Relaxed structures from a DFT study of the 1/2⟨111⟩ edge dislocation in V (Im-3m)

They can include metastable forms and reference structures, such as a clean host or a free molecule. Learned potentials proposed many of the starting structures, and made any amorphous part.

A clean dipole's atoms and cell (V609), relaxed in PBEsol:
609
Lattice="36.9591 0 0 0.4495 29.441 -2.4168 0 0 7.2504" pbc="T T T"
V 28.827 23.054 -1.283
V 26.129 23.234 -1.26
V 23.499 23.337 -1.256
V 35.387 14.391 -1.18
V 0.877 14.529 -1.19
V 3.284 14.693 -1.206
V 20.567 14.84 -1.199
V 18.147 14.994 -1.189
V 10.604 15.122 -1.236
V 15.668 15.112 -1.189
V 13.138 15.159 -1.212
V 30.392 18.494 -1.219
V 32.808 18.52 -1.185
V 27.983 18.69 -1.226
V 35.209 18.731 -1.186
V 0.626 18.935 -1.195
V 25.611 18.91 -1.223
V 3.034 19.092 -1.208
V 23.218 19.078 -1.214
V 5.506 19.204 -1.218
V 20.759 19.198 -1.206
V 8.028 19.278 -1.225
V 10.58 19.32 -1.225
V 13.143 19.333 -1.214
V 15.705 19.32 -1.202
V 18.25 19.276 -1.201
V 31.659 22.95 -1.182
V 37.121 23.243 -1.159
V 2.787 23.335 -1.171
V 5.392 23.404 -1.185
V 20.895 23.411 -1.244
V 7.984 23.456 -1.196
V 10.567 23.489 -1.205
V 13.146 23.502 -1.216
V 15.723 23.494 -1.228
V 18.305 23.463 -1.237
V 31.624 27.048 -1.199
V 29.009 27.11 -1.221
V 34.242 27.128 -1.181
V 26.357 27.236 -1.238
V 36.9 27.25 -1.173
V 2.622 27.373 -1.178
V 23.676 27.369 -1.244
V 5.292 27.486 -1.186
V 21.003 27.491 -1.245
V 7.935 27.577 -1.19
V 10.551 27.641 -1.197
V 15.746 27.649 -1.242
V 18.36 27.586 -1.247
V 13.149 27.671 -1.219
V 34.45 23.095 -1.139
V 5.553 4.124 -0.053
V 8.242 4.259 -0.063
V 10.132 8.576 -0.097
V 12.391 8.762 -0.079
V 29.715 20.729 -0.127
V 27.442 20.999 -0.052
V 28.081 25.109 -0.051
V 25.382 25.27 -0.059
V 22.709 25.396 -0.052
V 5.685 0.102 -0.006
V 18.82 0.15 -0.011
V 8.343 0.209 -0.005
V 10.968 0.286 -0.005
V 13.568 0.305 -0.015
V 16.176 0.253 -0.018
V 0.273 3.944 -0.029
V 26.861 3.898 0.035
V 29.454 3.865 0.021
V 32.039 3.864 -0.001
V 34.629 3.891 -0.019
V 2.897 4.021 -0.039
V 24.252 3.961 0.042
V 21.614 4.052 0.048
V 16.242 4.341 0.047
V 10.929 4.407 -0.049
V 13.577 4.447 0.004
V 29.465 8.033 0.004
V 32.036 8.031 0.005
V 34.609 8.049 0.004
V 0.219 8.088 -0.002
V 2.776 8.145 -0.011
V 24.335 8.101 0.012
V 26.895 8.056 0.006
V 5.302 8.229 -0.026
V 21.797 8.169 0.019
V 19.299 8.28 0.037
V 7.773 8.357 -0.045
V 29.479 12.213 -0.013
V 32.034 12.204 0.011
V 34.58 12.238 0.026
V 26.953 12.271 -0.021
V 37.088 12.321 0.022
V 2.588 12.443 0.012
V 24.475 12.374 -0.016
V 22.047 12.518 -0.004
V 5 12.605 -0.003
V 19.657 12.693 0.006
V 7.39 12.78 -0.013
V 17.263 12.876 0.016
V 9.805 12.959 -0.029
V 14.814 13.031 0.016
V 12.294 13.062 -0.013
V 29.51 16.418 -0.018
V 32.03 16.386 0.012
V 34.519 16.486 0.028
V 27.062 16.574 -0.017
V 36.936 16.666 0.012
V 2.367 16.841 0.002
V 24.669 16.758 -0.007
V 22.278 16.932 0.004
V 4.778 17.003 -0.013
V 7.236 17.126 -0.023
V 19.85 17.075 0.015
V 9.743 17.209 -0.027
V 12.289 17.244 -0.012
V 14.844 17.235 0.011
V 17.371 17.178 0.02
V 36.553 21.089 0.044
V 2.064 21.218 0.024
V 25.026 21.169 -0.039
V 4.59 21.303 0.01
V 19.989 21.347 -0.014
V 22.527 21.279 -0.021
V 7.146 21.36 0
V 9.715 21.399 -0.006
V 12.287 21.417 -0.007
V 14.859 21.415 -0.006
V 17.429 21.392 -0.008
V 30.747 25.001 -0.008
V 33.394 25.039 0.045
V 1.811 25.323 0.05
V 4.467 25.427 0.036
V 7.092 25.504 0.026
V 17.463 25.55 -0.039
V 20.072 25.487 -0.045
V 9.695 25.557 0.015
V 12.285 25.584 -0.002
V 14.871 25.582 -0.024
V 30.758 29.143 0.011
V 28.148 29.195 0.014
V 33.357 29.162 0.001
V 35.981 29.238 0.001
V 1.68 29.345 0.001
V 25.503 29.299 0.006
V 22.833 29.423 -0.001
V 18.941 4.179 0.056
V 16.885 8.452 0.051
V 14.614 8.722 0.126
V 31.939 20.687 0.074
V 34.198 20.867 0.098
V 36.08 25.187 0.06
V 9.871 6.349 1.138
V 29.754 22.985 1.13
V 28.579 1.799 1.238
V 31.176 1.777 1.215
V 33.774 1.807 1.193
V 25.964 1.863 1.243
V 36.389 1.871 1.186
V 2.072 1.961 1.182
V 23.321 1.958 1.241
V 4.743 2.074 1.174
V 20.647 2.08 1.24
V 7.424 2.197 1.169
V 17.967 2.213 1.234
V 10.082 2.318 1.177
V 15.315 2.34 1.217
V 12.7 2.4 1.194
V 31.178 5.946 1.214
V 1.973 6.044 1.183
V 23.428 6.037 1.242
V 26.02 5.985 1.234
V 28.601 5.954 1.225
V 33.757 5.959 1.202
V 36.34 5.992 1.193
V 4.577 6.113 1.168
V 7.202 6.204 1.156
V 12.658 6.498 1.176
V 28.618 10.128 1.2
V 31.18 10.115 1.212
V 33.744 10.128 1.224
V 1.859 10.243 1.217
V 26.074 10.172 1.199
V 36.296 10.17 1.224
V 23.565 10.25 1.204
V 4.332 10.354 1.206
V 21.108 10.372 1.213
V 6.741 10.51 1.194
V 18.716 10.54 1.222
V 9.117 10.713 1.185
V 16.343 10.761 1.225
V 11.517 10.926 1.184
V 13.934 10.956 1.218
V 28.656 14.337 1.187
V 31.185 14.289 1.21
V 33.72 14.325 1.235
V 36.21 14.434 1.234
V 26.178 14.456 1.188
V 1.682 14.581 1.222
V 23.759 14.61 1.198
V 4.083 14.752 1.205
V 21.366 14.784 1.213
V 6.489 14.917 1.19
V 18.959 14.946 1.225
V 8.938 15.055 1.179
V 11.445 15.144 1.186
V 16.501 15.079 1.23
V 13.985 15.153 1.215
V 31.197 18.467 1.21
V 28.779 18.614 1.193
V 33.616 18.581 1.231
V 26.403 18.844 1.193
V 36 18.806 1.227
V 1.421 18.993 1.218
V 24.022 19.028 1.198
V 3.853 19.134 1.205
V 6.342 19.232 1.196
V 21.584 19.163 1.208
V 8.876 19.296 1.19
V 11.434 19.327 1.195
V 13.998 19.332 1.208
V 16.556 19.309 1.217
V 19.092 19.254 1.215
V 27.013 23.192 1.153
V 24.372 23.306 1.156
V 3.657 23.361 1.24
V 6.257 23.423 1.228
V 19.167 23.448 1.178
V 21.763 23.389 1.169
V 8.846 23.469 1.218
V 11.427 23.496 1.209
V 14.005 23.502 1.196
V 16.583 23.486 1.186
V 29.884 27.077 1.202
V 32.494 27.064 1.225
V 27.247 27.193 1.183
V 35.122 27.167 1.24
V 0.834 27.291 1.244
V 24.57 27.326 1.173
V 3.515 27.413 1.236
V 6.177 27.519 1.229
V 21.891 27.453 1.172
V 8.81 27.602 1.225
V 16.615 27.631 1.171
V 19.238 27.557 1.17
V 11.418 27.655 1.215
V 14.014 27.669 1.189
V 20.824 6.112 1.254
V 18.194 6.215 1.258
V 15.493 6.397 1.282
V 32.599 22.964 1.286
V 35.353 23.161 1.267
V 1.041 23.277 1.257
V 10.873 8.679 2.285
V 30.477 20.692 2.324
V 28.22 20.915 2.341
V 3.904 0.023 2.414
V 6.574 0.14 2.411
V 19.709 0.11 2.409
V 9.222 0.241 2.412
V 17.053 0.223 2.401
V 11.836 0.301 2.408
V 14.434 0.295 2.399
V 27.727 3.884 2.448
V 30.316 3.861 2.431
V 32.902 3.87 2.409
V 35.495 3.906 2.394
V 1.145 3.967 2.385
V 3.779 4.052 2.373
V 6.446 4.166 2.359
V 9.143 4.314 2.356
V 11.817 4.439 2.385
V 14.463 4.427 2.44
V 27.751 8.046 2.421
V 30.322 8.03 2.421
V 32.894 8.035 2.422
V 1.073 8.105 2.411
V 22.639 8.142 2.433
V 25.187 8.084 2.427
V 35.466 8.06 2.42
V 3.622 8.169 2.403
V 20.126 8.239 2.448
V 6.133 8.268 2.384
V 8.573 8.415 2.368
V 13.115 8.753 2.426
V 27.79 12.246 2.396
V 30.329 12.205 2.411
V 32.886 12.21 2.435
V 25.295 12.335 2.399
V 35.421 12.261 2.443
V 0.955 12.358 2.436
V 3.397 12.494 2.425
V 22.851 12.465 2.408
V 20.452 12.634 2.421
V 5.796 12.663 2.41
V 8.19 12.841 2.399
V 18.064 12.814 2.428
V 10.625 13.008 2.388
V 15.64 12.99 2.438
V 13.137 13.066 2.414
V 30.345 16.393 2.408
V 32.869 16.404 2.438
V 27.869 16.514 2.396
V 35.331 16.543 2.441
V 0.774 16.725 2.425
V 25.464 16.699 2.408
V 3.167 16.898 2.414
V 23.078 16.875 2.415
V 5.592 17.049 2.4
V 20.665 17.032 2.429
V 18.203 17.148 2.435
V 8.067 17.159 2.391
V 10.589 17.227 2.392
V 13.141 17.246 2.413
V 15.691 17.222 2.433
V 25.845 21.122 2.374
V 23.367 21.248 2.391
V 2.902 21.251 2.434
V 5.44 21.324 2.424
V 20.839 21.328 2.4
V 8.001 21.375 2.414
V 10.572 21.407 2.409
V 13.144 21.418 2.41
V 15.716 21.41 2.411
V 18.284 21.379 2.407
V 31.625 24.997 2.426
V 28.973 25.062 2.374
V 26.281 25.221 2.358
V 23.597 25.359 2.363
V 5.345 25.455 2.449
V 7.961 25.524 2.439
V 18.331 25.532 2.375
V 20.948 25.46 2.37
V 10.56 25.569 2.427
V 13.147 25.587 2.407
V 15.734 25.575 2.387
V 31.623 29.141 2.425
V 29.022 29.172 2.432
V 34.228 29.181 2.417
V 26.389 29.262 2.426
V 36.864 29.271 2.418
V 2.57 29.384 2.417
V 23.724 29.381 2.418
V 25.124 3.937 2.457
V 22.497 4.018 2.463
V 19.835 4.132 2.47
V 17.141 4.284 2.468
V 17.679 8.384 2.459
V 15.364 8.643 2.53
V 32.699 20.703 2.545
V 34.964 20.959 2.48
V 0.408 21.137 2.456
V 34.283 25.081 2.471
V 36.98 25.235 2.476
V 2.701 25.361 2.462
V 10.803 6.431 3.537
V 29.446 1.786 3.649
V 32.041 1.782 3.623
V 34.643 1.825 3.607
V 0.307 1.898 3.602
V 2.959 1.997 3.596
V 5.637 2.115 3.588
V 8.315 2.24 3.586
V 16.194 2.298 3.641
V 10.959 2.356 3.599
V 13.571 2.395 3.62
V 29.46 5.949 3.639
V 32.037 5.948 3.626
V 0.244 6.008 3.607
V 26.881 5.973 3.648
V 34.617 5.968 3.616
V 2.84 6.065 3.596
V 5.448 6.141 3.579
V 8.084 6.241 3.57
V 29.471 10.12 3.62
V 32.035 10.116 3.633
V 34.597 10.138 3.642
V 0.182 10.191 3.639
V 24.396 10.22 3.619
V 26.919 10.153 3.615
V 2.689 10.276 3.631
V 21.92 10.326 3.627
V 5.144 10.401 3.62
V 19.508 10.478 3.637
V 7.535 10.572 3.609
V 17.134 10.68 3.641
V 9.909 10.793 3.601
V 14.739 10.903 3.639
V 12.322 10.969 3.608
V 29.494 14.312 3.609
V 32.032 14.292 3.637
V 26.997 14.411 3.603
V 37.026 14.48 3.647
V 2.484 14.636 3.633
V 24.56 14.555 3.611
V 22.163 14.725 3.625
V 4.882 14.81 3.616
V 19.765 14.895 3.639
V 7.299 14.967 3.602
V 17.328 15.038 3.647
V 9.768 15.093 3.595
V 14.829 15.137 3.64
V 12.291 15.156 3.611
V 29.586 18.548 3.61
V 32.004 18.477 3.641
V 34.418 18.652 3.648
V 27.193 18.771 3.608
V 36.792 18.873 3.641
V 2.223 19.045 3.63
V 24.818 18.972 3.612
V 22.405 19.123 3.622
V 4.677 19.171 3.618
V 19.929 19.228 3.63
V 7.183 19.257 3.61
V 9.726 19.31 3.607
V 12.289 19.332 3.615
V 14.852 19.328 3.629
V 17.404 19.295 3.633
V 30.671 22.956 3.58
V 27.905 23.135 3.565
V 25.249 23.273 3.573
V 7.121 23.44 3.641
V 20.03 23.431 3.592
V 22.631 23.365 3.582
V 9.707 23.48 3.632
V 12.287 23.5 3.621
V 14.864 23.499 3.609
V 17.443 23.475 3.6
V 30.754 27.053 3.626
V 33.365 27.091 3.647
V 28.13 27.152 3.605
V 25.464 27.282 3.592
V 22.782 27.412 3.589
V 4.405 27.45 3.65
V 7.058 27.549 3.645
V 20.119 27.525 3.588
V 9.681 27.622 3.64
V 17.486 27.61 3.586
V 12.284 27.665 3.624
V 14.879 27.662 3.598
V 26.838 1.838 3.66
V 24.205 1.923 3.659
V 21.541 2.036 3.657
V 18.86 2.167 3.654
V 24.293 6.017 3.656
V 21.693 6.083 3.666
V 19.074 6.176 3.675
V 16.417 6.316 3.684
V 13.648 6.493 3.665
V 34.556 14.354 3.654
V 33.517 23.014 3.712
V 36.239 23.205 3.678
V 1.917 23.307 3.669
V 4.525 23.383 3.652
V 36.008 27.206 3.66
V 1.728 27.332 3.658
V 11.629 8.743 4.703
V 28.966 20.81 4.721
V 4.795 0.063 4.829
V 20.599 0.068 4.828
V 7.46 0.176 4.828
V 17.935 0.187 4.82
V 10.097 0.267 4.829
V 12.702 0.307 4.822
V 15.303 0.276 4.814
V 31.178 3.861 4.84
V 33.765 3.879 4.82
V 36.363 3.924 4.808
V 2.02 3.993 4.798
V 4.664 4.086 4.785
V 7.343 4.211 4.771
V 10.04 4.365 4.776
V 12.7 4.451 4.821
V 28.608 8.038 4.838
V 31.179 8.03 4.838
V 33.751 8.041 4.839
V 1.925 8.124 4.825
V 23.485 8.12 4.848
V 26.04 8.068 4.841
V 36.322 8.073 4.834
V 4.464 8.196 4.815
V 6.959 8.309 4.793
V 9.364 8.485 4.77
V 28.633 12.226 4.816
V 31.182 12.202 4.836
V 26.121 12.301 4.814
V 1.774 12.398 4.85
V 23.66 12.417 4.821
V 4.2 12.548 4.836
V 21.248 12.575 4.834
V 6.593 12.721 4.824
V 18.862 12.752 4.841
V 8.994 12.902 4.809
V 11.455 13.043 4.81
V 13.978 13.056 4.841
V 31.187 16.382 4.835
V 28.685 16.46 4.811
V 26.261 16.637 4.822
V 1.571 16.783 4.839
V 23.874 16.816 4.829
V 3.97 16.953 4.825
V 21.474 16.984 4.842
V 6.411 17.089 4.813
V 8.903 17.187 4.806
V 11.437 17.238 4.814
V 13.994 17.243 4.838
V 31.216 20.694 4.818
V 26.648 21.067 4.789
V 24.2 21.21 4.801
V 3.744 21.279 4.846
V 6.292 21.343 4.837
V 21.685 21.306 4.815
V 8.858 21.388 4.829
V 11.43 21.413 4.826
V 14.002 21.417 4.827
V 16.573 21.402 4.827
V 19.137 21.364 4.822
V 29.861 25.022 4.806
V 27.181 25.166 4.779
V 24.488 25.317 4.777
V 21.827 25.43 4.784
V 19.2 25.511 4.79
V 11.423 25.578 4.838
V 14.009 25.586 4.817
V 16.598 25.564 4.799
V 32.489 29.146 4.838
V 27.271 29.226 4.845
V 29.891 29.153 4.847
V 35.103 29.206 4.834
V 0.791 29.307 4.835
V 24.615 29.339 4.837
V 3.461 29.424 4.832
V 25.993 3.916 4.872
V 28.591 3.873 4.86
V 23.376 3.988 4.877
V 20.727 4.09 4.884
V 18.042 4.228 4.889
V 15.351 4.388 4.873
V 20.958 8.2 4.858
V 18.481 8.327 4.875
V 16.109 8.537 4.91
V 13.852 8.756 4.922
V 33.735 12.221 4.857
V 36.257 12.289 4.858
V 16.456 12.936 4.854
V 33.699 16.438 4.862
V 36.136 16.604 4.851
V 19.029 17.114 4.85
V 16.533 17.203 4.853
V 35.754 21.031 4.882
V 1.233 21.179 4.866
V 32.507 25.008 4.861
V 35.18 25.132 4.891
V 0.918 25.281 4.889
V 3.586 25.396 4.874
V 6.22 25.481 4.862
V 8.829 25.542 4.853
V 33.456 20.765 4.966
V 32.907 1.792 6.032
V 35.515 1.846 6.021
V 1.188 1.928 6.017
V 3.85 2.034 6.01
V 6.531 2.156 6.003
V 9.202 2.28 6.006
V 11.831 2.384 6.021
V 14.441 2.372 6.044
V 1.108 6.025 6.02
V 32.897 5.952 6.039
V 35.478 5.979 6.03
V 3.708 6.087 6.008
V 6.323 6.171 5.991
V 8.97 6.285 5.982
V 11.723 6.483 5.962
V 27.767 10.139 6.032
V 30.325 10.116 6.041
V 25.232 10.194 6.034
V 3.513 10.312 6.044
V 22.741 10.286 6.041
V 5.946 10.453 6.031
V 8.327 10.639 6.023
V 10.709 10.863 6.018
V 13.128 10.981 6.038
V 30.338 14.296 6.034
V 27.823 14.371 6.019
V 25.366 14.504 6.024
V 22.96 14.666 6.037
V 5.684 14.865 6.028
V 8.115 15.012 6.016
V 27.71 1.817 6.075
V 30.311 1.779 6.058
V 25.086 1.891 6.076
V 22.432 1.996 6.074
V 19.753 2.123 6.073
V 17.077 2.257 6.063
V 30.319 5.946 6.051
V 25.157 6 6.07
V 27.741 5.962 6.062
V 19.952 6.143 6.092
V 22.561 6.059 6.079
V 17.31 6.258 6.095
V 14.568 6.465 6.117
V 32.889 10.121 6.054
V 1.023 10.215 6.054
V 35.448 10.152 6.059
V 20.304 10.422 6.051
V 17.923 10.607 6.056
V 15.547 10.837 6.057
V 32.878 14.304 6.063
V 21.491 0.026 7.247
